Relaxed crystal structures

Pt2ZrSe4 (P63/mmc), relaxed in r2SCAN+rVV10:
{"group": "P6_3/mmc", "cell": {"a": 3.716, "c": 28.471}, "sites": [["Pt", "4f", "1/3", "2/3", 0.5285], ["Zr", "2c", "1/3", "2/3", 0.25], ["Se", "4e", 0, 0, 0.0685], ["Se", "4e", 0, 0, 0.1914]]}

Pt2ZrSe4 (R-3m), relaxed in r2SCAN+rVV10:
{"group": "R-3m", "cell": {"a": 3.755, "c": 38.122}, "sites": [["Zr", "3a", 0, 0, 0], ["Pt", "6c", 0, 0, 0.1456], ["Se", "6c", 0, 0, 0.2917], ["Se", "6c", 0, 0, 0.4497]]}

Pt2ZrSe4 (P-3m1), no spin, relaxed in r2SCAN+rVV10:
{"group": "P-3m1", "cell": {"a": 3.779, "c": 25.325}, "sites": [["Zr", "1a", 0, 0, 0], ["Zr", "1b", 0, 0, 0.5], ["Pt", "2d", "1/3", "2/3", 0.0671], ["Se", "2c", 0, 0, 0.1144], ["Se", "2d", "2/3", "1/3", 0.2225], ["Pt", "2c", 0, 0, 0.273], ["Se", "2d", "1/3", "2/3", 0.3231], ["Se", "2d", "2/3", "1/3", 0.4377]]}

Pt2ZrSe4 (C2/m), relaxed in r2SCAN+rVV10:
{"group": "C2/m", "cell": {"a": 23, "b": 3.754, "c": 7.378, "beta": 106.43}, "sites": [["Zr", "4i", 0.229, 0, 0.7299], ["Pt", "4i", 0.0754, 0, 0.9527], ["Pt", "4i", 0.4436, 0, 0.5575], ["Se", "4i", 0.9693, 0, 0.7819], ["Se", "4i", 0.0993, 0, 0.6577], ["Se", "4i", 0.1911, 0, 0.0635], ["Se", "4i", 0.3141, 0, 0.5317]]}

Pt2ZrSe4 (P21/m), relaxed in r2SCAN+rVV10:
{"group": "P2_1/m", "cell": {"a": 6.507, "b": 3.782, "c": 62.552, "beta": 88.16}, "sites": [["Pt", "2e", 0.8488, 0.25, 0.0032], ["Pt", "2e", 0.558, 0.75, 0.0152], ["Zr", "2e", 0.2412, 0.25, 0.0263], ["Pt", "2e", 0.9489, 0.75, 0.0363], ["Pt", "2e", 0.6216, 0.25, 0.0451], ["Pt", "2e", 0.3478, 0.75, 0.0595], ["Se", "2e", 0.1458, 0.25, 0.0732], ["Se", "2e", 0.7196, 0.75, 0.0691], ["Se", "2e", 0.5226, 0.25, 0.1193], ["Se", "2e", 1.0219, 0.75, 0.1197], ["Zr", "2e", 0.8477, 0.25, 0.1449], ["Zr", "2e", 0.3488, 0.75, 0.1447], ["Se", "2e", 0.1754, 0.25, 0.1699], ["Se", "2e", 0.6739, 0.75, 0.1701], ["Se", "2e", 0.4938, 0.25, 0.2186], ["Se", "2e", 0.9939, 0.75, 0.2186], ["Zr", "2e", 0.8201, 0.25, 0.2438], ["Zr", "2e", 0.3201, 0.75, 0.2438], ["Se", "2e", 0.1461, 0.25, 0.2691], ["Se", "2e", 0.6462, 0.75, 0.2691], ["Se", "2e", 0.4666, 0.25, 0.3155], ["Se", "2e", 0.9666, 0.75, 0.3155], ["Pt", "2e", 0.7943, 0.25, 0.336], ["Pt", "2e", 0.2943, 0.75, 0.336], ["Se", "2e", 0.122, 0.25, 0.3563], ["Se", "2e", 0.622, 0.75, 0.3563], ["Se", "2e", 0.4445, 0.25, 0.3976], ["Se", "2e", 0.9445, 0.75, 0.3976], ["Pt", "2e", 0.7722, 0.25, 0.4181], ["Pt", "2e", 0.2722, 0.75, 0.4181], ["Se", "2e", 0.0998, 0.25, 0.4385], ["Se", "2e", 0.5998, 0.75, 0.4385], ["Se", "2e", 0.4223, 0.25, 0.4796], ["Se", "2e", 0.9224, 0.75, 0.4796], ["Pt", "2e", 0.75, 0.25, 0.5]]}

PtSe (R-3m), no spin, relaxed in r2SCAN+rVV10:
{"group": "R-3m", "cell": {"a": 3.743, "c": 19.433}, "sites": [["Pt", "6c", 0, 0, 0.3744], ["Se", "6c", 0, 0, 0.0993]]}

Pt2ZrSe4 (P-3m1), relaxed in r2SCAN+rVV10:
{"group": "P-3m1", "cell": {"a": 3.76, "c": 113.868}, "sites": [["Zr", "1a", 0, 0, 0], ["Zr", "2c", 0, 0, 0.0545], ["Zr", "2c", 0, 0, 0.1089], ["Zr", "2c", 0, 0, 0.1634], ["Zr", "2c", 0, 0, 0.2178], ["Se", "2d", "2/3", "1/3", 0.0139], ["Se", "2d", "1/3", "2/3", 0.0406], ["Se", "2d", "2/3", "1/3", 0.0684], ["Se", "2d", "1/3", "2/3", 0.0951], ["Se", "2d", "2/3", "1/3", 0.1228], ["Se", "2d", "1/3", "2/3", 0.1495], ["Se", "2d", "2/3", "1/3", 0.1773], ["Se", "2d", "1/3", "2/3", 0.204], ["Se", "2d", "2/3", "1/3", 0.2318], ["Se", "2d", "1/3", "2/3", 0.2569], ["Pt", "2c", 0, 0, 0.2665], ["Pt", "2d", "2/3", "1/3", 0.2805], ["Se", "2d", "1/3", "2/3", 0.2904], ["Se", "2c", 0, 0, 0.3134], ["Pt", "2d", "2/3", "1/3", 0.3232], ["Pt", "2d", "1/3", "2/3", 0.3372], ["Se", "2c", 0, 0, 0.347], ["Se", "2d", "2/3", "1/3", 0.3699], ["Pt", "2d", "1/3", "2/3", 0.3798], ["Pt", "2c", 0, 0, 0.3937], ["Se", "2d", "2/3", "1/3", 0.4036], ["Se", "2d", "1/3", "2/3", 0.4265], ["Pt", "2c", 0, 0, 0.4364], ["Pt", "2d", "2/3", "1/3", 0.4503], ["Se", "2d", "1/3", "2/3", 0.4602], ["Se", "2c", 0, 0, 0.4832], ["Pt", "2d", "2/3", "1/3", 0.493]]}

Pt2ZrSe4 (P21/m), relaxed in r2SCAN+rVV10:
{"group": "P2_1/m", "cell": {"a": 7.71, "b": 3.735, "c": 10.017, "beta": 103.23}, "sites": [["Pt", "2e", 0.0889, 0.25, 0.0808], ["Pt", "2e", 0.8317, 0.25, 0.2241], ["Zr", "2e", 0.2374, 0.25, 0.4008], ["Se", "2e", 0.0478, 0.25, 0.6178], ["Se", "2e", 0.2938, 0.25, 0.9276], ["Se", "2e", 0.6049, 0.25, 0.4057], ["Se", "2e", 0.7108, 0.25, 0.7914]]}
